Relaxed surfaces of ThY2O4Si12 (R-3m)

Miller indices refer to the conventional cell with roughly a = 3.9 Å, c = 82.2 Å. A slab's termination, or an adsorbate's site, needn't be the most stable one. Unless it was free, the lattice is the bulk crystal's, which may come from another functional.

A (0001) slab (4 O, 12 Si, 1 Th and 2 Y atoms), relaxed in r2SCAN with the first 10 atoms held:
19
Lattice="3.8418 0 0 -1.9209 3.3271 0 0 0 41.362" pbc="T T F"
Si 0 0 14.001
Si 1.921 1.109 14.896
Si 1.921 1.109 17.245
Si 0 2.218 18.027
Si 0 2.218 20.385
Si 0 0 21.174
Si 0 0 23.531
Si 1.921 1.109 24.319
Si 1.921 1.109 26.677
Si 0 2.218 27.459
O 0 0 7.83
Th 0 2.218 8.659
O 1.921 1.109 9.492
O 0 2.218 11.139
Y 1.921 1.109 11.716
Si 0 2.218 29.808
Si 0 0 30.696
Y 0 2.218 32.956
O 1.921 1.109 33.481

A (10-17) slab (16 O, 48 Si, 4 Th and 8 Y atoms), relaxed in r2SCAN:
76
Lattice="3.8418 0 0 -1.9209 28.5089 0 0 0 30.3387" pbc="T T F"
Si 0 9.801 8.752
Si 0 12.099 8.789
Si 1.921 8.545 9.12
O 0 27.328 9.527
O 0 2.289 9.85
Si 1.921 6.271 9.775
Si 1.921 22.817 10.047
Si 1.921 12.154 10.185
Th 1.921 28.48 10.333
Y 0 25.303 10.353
Y 1.921 3.17 10.561
Si 0 17.274 10.879
Si 0 21.835 10.955
Si 0 5.785 11.055
Si 1.921 9.975 11.099
O 1.921 0.988 11.221
O 1.921 26.094 11.171
Si 1.921 16.144 11.631
Si 0 19.562 11.76
Si 1.921 13.741 11.982
Si 0 9.461 12.324
O 1.921 28.299 12.714
O 1.921 3.284 12.847
Si 0 23.449 12.85
Si 0 7.221 12.977
Si 1.921 19.449 13.088
Si 0 13.244 13.303
Y 1.921 26.149 13.428
Th 1.921 0.892 13.556
Y 0 4.149 13.733
Si 1.921 17.231 13.755
Si 0 10.974 14.093
Si 1.921 23.01 14.234
Si 1.921 6.668 14.268
O 0 26.966 14.274
O 0 2.004 14.406
Si 0 16.758 15.004
Si 1.921 20.774 14.986
Si 0 14.469 15.335
Si 1.921 10.453 15.353
O 1.921 0.714 15.933
O 0 4.261 16.065
Si 1.921 8.217 16.104
Si 1.921 24.559 16.07
Si 0 20.253 16.246
Si 1.921 13.995 16.584
Y 0 27.078 16.606
Th 0 1.826 16.783
Y 1.921 5.077 16.91
Si 0 17.983 17.035
Si 1.921 11.778 17.251
Si 0 24.006 17.362
Si 0 7.778 17.489
O 1.921 27.943 17.492
O 1.921 2.928 17.625
Si 0 21.766 18.014
Si 1.921 17.486 18.356
Si 0 11.665 18.579
Si 1.921 15.083 18.708
O 0 1.73 19.118
O 1.921 5.132 19.167
Si 1.921 21.252 19.239
Si 0 25.442 19.284
Si 0 9.392 19.383
Si 0 13.953 19.459
Y 1.921 28.057 19.778
Th 1.921 2.747 20.006
Y 0 5.924 19.986
Si 1.921 19.072 20.154
Si 1.921 8.41 20.292
O 1.921 0.429 20.489
Si 1.921 24.956 20.564
O 0 3.899 20.812
Si 1.921 22.682 21.219
Si 0 19.128 21.55
Si 0 21.426 21.587

A (10-14) slab (16 O, 48 Si, 4 Th and 8 Y atoms), relaxed in r2SCAN:
76
Lattice="3.8418 0 0 0 27.7879 0 0 0 28.4718" pbc="T T F"
Si 0 10.673 7.861
O 1.921 26.777 8.343
Si 0 22.204 8.368
Si 1.921 16.336 8.516
Si 1.921 9.557 8.635
Y 1.921 24.591 8.873
O 0 2.421 9.094
Si 0 15.083 9.067
Si 1.921 21.064 9.088
Th 0 27.753 9.275
Si 0 12.581 9.399
Si 1.921 18.622 9.531
Si 1.921 7.544 9.8
O 0 25.365 9.792
Y 1.921 3.145 9.88
O 1.921 0.934 10.292
Si 0 6.241 10.41
Si 1.921 12.137 10.715
Si 0 18.37 10.833
Si 1.921 22.51 11.097
Si 1.921 9.76 11.159
Si 0 16.067 11.236
O 0 27.324 11.628
Y 0 25.049 12.016
O 1.921 3.113 12.114
Si 0 9.287 12.424
Si 1.921 15.504 12.438
Si 0 21.933 12.428
Th 1.921 0.52 12.58
Si 0 6.966 12.726
Si 1.921 13.205 12.806
Si 0 19.618 12.81
O 1.921 25.801 13.003
Y 0 3.812 13.206
O 0 1.565 13.547
Si 1.921 6.22 13.948
Si 0 12.672 14.029
Si 1.921 19.001 13.996
Si 1.921 16.71 14.443
Si 0 10.38 14.476
Si 0 23.161 14.524
O 1.921 0.029 14.925
Y 1.921 25.569 15.265
O 0 3.58 15.468
Si 1.921 9.763 15.661
Si 0 16.177 15.666
Si 1.921 22.415 15.746
Th 0 1.074 15.891
Si 1.921 7.448 16.044
Si 0 13.877 16.034
Si 1.921 20.094 16.048
O 0 26.268 16.358
Y 1.921 4.332 16.456
O 1.921 2.057 16.844
Si 1.921 13.314 17.235
Si 0 19.621 17.313
Si 0 6.871 17.375
Si 1.921 11.011 17.639
Si 0 17.244 17.757
Si 1.921 23.14 18.062
O 0 0.659 18.18
Y 0 26.236 18.592
O 1.921 4.016 18.68
Si 0 21.837 18.671
Si 0 10.759 18.941
Si 1.921 16.801 19.072
Th 1.921 1.628 19.196
Si 0 8.318 19.384
Si 1.921 14.299 19.404
O 1.921 26.96 19.377
Y 0 4.79 19.599
Si 0 19.824 19.837
Si 0 13.045 19.955
O 0 2.605 20.129
Si 1.921 7.177 20.104
Si 1.921 18.708 20.611

A (10-14) slab (16 O, 48 Si, 4 Th and 8 Y atoms), relaxed in r2SCAN:
76
Lattice="3.8418 0 0 0 27.7879 0 0 0 28.4718" pbc="T T F"
Si 0 10.706 7.841
Si 0 22.195 8.274
Si 1.921 16.365 8.442
O 1.921 26.753 8.351
Si 1.921 9.58 8.61
Y 1.921 24.56 8.888
O 0 2.403 9.087
Si 0 15.117 9.061
Si 1.921 21.107 9.09
Th 0 27.729 9.276
Si 0 12.611 9.389
Si 1.921 18.664 9.532
Si 1.921 7.565 9.773
O 0 25.345 9.803
Y 1.921 3.125 9.868
O 1.921 0.918 10.292
Si 0 6.255 10.384
Si 1.921 12.153 10.703
Si 0 18.391 10.84
Si 1.921 9.773 11.139
Si 1.921 22.508 11.135
Si 0 16.085 11.239
O 0 27.314 11.633
Y 0 25.045 12.032
O 1.921 3.108 12.104
Si 0 9.293 12.404
Si 1.921 15.512 12.439
Si 0 21.928 12.462
Th 1.921 0.514 12.58
Si 0 6.97 12.703
Si 1.921 13.213 12.798
Si 0 19.615 12.832
O 1.921 25.798 13.015
Y 0 3.809 13.195
O 0 1.563 13.543
Si 1.921 6.218 13.927
Si 0 12.676 14.021
Si 1.921 18.997 14.016
Si 0 10.385 14.456
Si 1.921 16.705 14.451
Si 0 23.163 14.545
O 1.921 0.03 14.928
Y 1.921 25.573 15.277
O 0 3.583 15.457
Si 1.921 9.767 15.64
Si 0 16.168 15.674
Si 1.921 22.411 15.768
Th 0 1.079 15.891
Si 1.921 7.453 16.01
Si 0 13.869 16.032
Si 1.921 20.089 16.068
Y 1.921 4.336 16.44
O 0 26.273 16.368
O 1.921 2.067 16.839
Si 1.921 13.296 17.233
Si 0 6.874 17.336
Si 0 19.608 17.333
Si 1.921 10.99 17.632
Si 0 17.228 17.769
Si 1.921 23.126 18.088
O 0 0.675 18.18
Y 0 26.256 18.604
O 1.921 4.036 18.669
Si 0 21.817 18.698
Si 0 10.717 18.939
Si 1.921 16.77 19.083
Th 1.921 1.653 19.196
Si 0 8.274 19.382
Si 1.921 14.264 19.411
O 1.921 26.978 19.385
Y 0 4.821 19.584
Si 0 19.801 19.861
Si 0 13.016 20.03
O 0 2.628 20.12
Si 1.921 7.187 20.197
Si 1.921 18.675 20.63

A (10-11) slab (16 O, 48 Si, 4 Th and 8 Y atoms), relaxed in r2SCAN with the first 37 atoms held:
76
Lattice="3.8418 0 0 -1.9209 27.4539 0 0 0 30.4425" pbc="T T F"
O 1.921 26.718 12.059
Y 1.921 24.465 12.15
Si 1.921 21.29 12.279
Si 1.921 18.942 12.374
Si 1.921 11.874 12.659
Si 1.921 9.518 12.755
O 1.921 2.648 13.032
Th 1.921 0.134 13.134
O 0 25.074 13.236
Si 0 18.205 13.513
Si 0 15.849 13.609
Si 0 8.781 13.894
Si 0 6.433 13.989
Y 0 3.258 14.118
O 0 1.005 14.209
Si 1.921 22.273 14.459
Si 1.921 15.106 14.749
Si 1.921 12.751 14.844
Si 1.921 5.584 15.134
O 0 26.852 15.384
Y 0 24.599 15.475
Si 0 21.424 15.603
Si 0 19.076 15.698
Si 0 12.008 15.984
Si 0 9.652 16.079
O 0 2.783 16.357
Th 0 0.269 16.458
O 1.921 25.209 16.56
Si 1.921 18.339 16.838
Si 1.921 15.983 16.933
Si 1.921 8.915 17.219
Si 1.921 6.568 17.314
Y 1.921 3.392 17.442
O 1.921 1.139 17.533
Si 0 22.407 17.783
Si 0 15.241 18.073
Si 0 12.885 18.168
Si 1.921 22.151 8.216
O 0 26.601 8.718
Si 0 18.647 8.873
Si 0 20.995 8.925
Y 0 24.382 9.006
Si 0 10.689 9.602
Th 1.921 27.445 9.774
O 0 2.457 9.901
O 1.921 25.032 9.982
Si 1.921 18.126 10.137
Si 1.921 9.485 10.274
Si 1.921 15.864 10.692
Y 1.921 3.041 10.774
O 1.921 0.827 10.886
Si 0 22.134 11.102
Si 1.921 7.339 11.153
Si 0 12.349 11.4
Si 0 14.775 11.373
Si 0 5.979 11.616
Si 0 5.804 18.561
O 1.921 27.066 18.697
Y 1.921 24.791 18.818
Si 1.921 21.605 18.933
Si 1.921 19.176 19.079
Si 1.921 12.124 19.243
Si 1.921 9.805 19.337
O 1.921 2.876 19.607
O 0 25.48 19.726
Th 1.921 0.372 19.82
Si 0 18.02 19.783
Si 0 15.77 20.458
Y 0 3.457 20.603
Si 0 9.354 20.591
Si 0 6.934 20.765
O 0 1.287 20.888
Si 1.921 5.789 21.467
Si 1.921 12.651 21.539
Si 1.921 15.047 21.628
Si 0 11.369 21.966
